Relaxed structures from a DFT study of an adatom of Pd on free-standing monolayer InSe

They can include metastable forms and reference structures, such as a clean host or a free molecule. Learned potentials proposed many of the starting structures, and made any amorphous part.

A slab (In72PdSe72, charge -2), relaxed in rev-vdW-DF2:
145
Lattice="24.2958 0 0 -12.1479 21.0408 0 0 0 21" pbc="T T F"
Se 4.058 2.313 7.72
Se 8.103 2.325 7.704
Se 12.151 2.325 7.705
Se 16.196 2.315 7.721
Se -2.021 5.831 7.744
Se 2.018 5.849 7.719
Se 6.074 5.834 7.701
Se 10.127 5.834 7.694
Se 14.181 5.835 7.701
Se 18.236 5.849 7.721
Se -4.042 9.339 7.733
Se 0.001 9.339 7.734
Se 4.049 9.347 7.704
Se 8.1 9.345 7.694
Se 12.154 9.345 7.695
Se 16.206 9.347 7.705
Se -6.067 12.852 7.718
Se -2.021 12.85 7.724
Se 2.026 12.853 7.718
Se 6.073 12.853 7.705
Se 10.127 12.855 7.701
Se 14.182 12.853 7.705
Se -8.097 16.362 7.734
Se -4.046 16.358 7.724
Se 0.005 16.358 7.725
Se 4.056 16.363 7.735
Se 8.087 16.361 7.722
Se 12.168 16.36 7.72
Se -10.123 19.866 7.744
Se -6.076 19.863 7.735
Se -2.021 19.86 7.718
Se 2.034 19.864 7.734
Se 6.082 19.866 7.747
Se -0.03 2.31 7.823
Se 20.284 2.309 7.818
Se 10.126 19.903 7.82
In 2.038 3.504 8.985
In 6.084 3.499 8.998
In 10.127 3.499 8.99
In 14.17 3.5 8.999
In 18.218 3.503 8.986
In -4.038 7.006 9.034
In -0.003 7.005 9.035
In 4.056 7.011 8.997
In 8.102 7.006 8.982
In 12.152 7.005 8.983
In 16.197 7.01 8.999
In -6.072 10.513 9.007
In -2.021 10.515 9.02
In 2.031 10.514 9.007
In 6.077 10.513 8.99
In 10.127 10.512 8.983
In 14.177 10.512 8.99
In -8.094 14.016 9.007
In -4.045 14.02 9.013
In 0.004 14.02 9.013
In 4.053 14.017 9.007
In 8.1 14.014 8.999
In 12.154 14.014 8.999
In -10.115 17.532 9.035
In -6.067 17.525 9.021
In -2.02 17.526 9.013
In 2.027 17.526 9.021
In 6.075 17.533 9.037
In 10.127 17.516 8.986
In -8.099 21.026 9.035
In -4.043 21.034 9.007
In 0.002 21.034 9.007
In 4.057 21.027 9.036
In -2.023 3.536 9.123
In -12.112 21.012 9.122
In 8.069 21.015 9.125
In 2.072 3.524 11.782
In 6.095 3.501 11.809
In 10.127 3.501 11.801
In 14.158 3.502 11.81
In 18.183 3.525 11.783
In 4.064 7.02 11.809
In 8.106 7.008 11.794
In 12.148 7.008 11.794
In 16.19 7.02 11.81
In -2.021 10.518 11.831
In 2.034 10.517 11.818
In 6.08 10.511 11.801
In 10.127 10.508 11.794
In 14.175 10.511 11.802
In 18.22 10.518 11.818
In -4.044 14.02 11.825
In 0.004 14.02 11.825
In 4.051 14.012 11.818
In 8.096 14.003 11.81
In 12.159 14.003 11.81
In 16.203 14.012 11.818
In -6.065 17.523 11.831
In -2.02 17.526 11.825
In 2.025 17.524 11.832
In 10.129 17.477 11.783
In -4.038 21.036 11.818
In -0.004 21.036 11.818
In -2.025 3.592 11.945
In -4.052 7.016 11.851
In 0.011 7.014 11.851
In -10.114 17.515 11.851
In 6.075 17.516 11.853
In -12.063 20.985 11.944
In -8.084 21.034 11.852
In 4.041 21.036 11.852
In 8.02 20.986 11.947
Pd 22.28 1.161 13.016
Se 4.079 2.346 13.108
Se 8.114 2.334 13.104
Se 12.139 2.334 13.103
Se 16.175 2.348 13.108
Se 6.089 5.844 13.091
Se 10.127 5.841 13.086
Se 14.165 5.844 13.092
Se 2.056 5.851 13.108
Se 18.199 5.852 13.107
Se 8.105 9.342 13.087
Se 12.149 9.342 13.087
Se -4.054 9.364 13.119
Se 0.012 9.362 13.119
Se 4.063 9.352 13.103
Se 16.192 9.353 13.104
Se 6.075 12.838 13.104
Se 10.128 12.837 13.092
Se 14.179 12.838 13.104
Se -6.07 12.851 13.112
Se -2.02 12.856 13.117
Se 2.028 12.85 13.112
Se -8.082 16.34 13.12
Se 4.041 16.34 13.12
Se 8.106 16.327 13.108
Se 12.152 16.327 13.108
Se -4.04 16.355 13.118
Se 0 16.355 13.117
Se -6.05 19.862 13.119
Se -2.021 19.864 13.112
Se 2.007 19.862 13.12
Se -2.022 5.915 13.203
Se -10.054 19.824 13.204
Se 6.008 19.825 13.204
Se 0.19 2.441 13.303
Se 20.062 2.434 13.306
Se 10.118 19.649 13.306
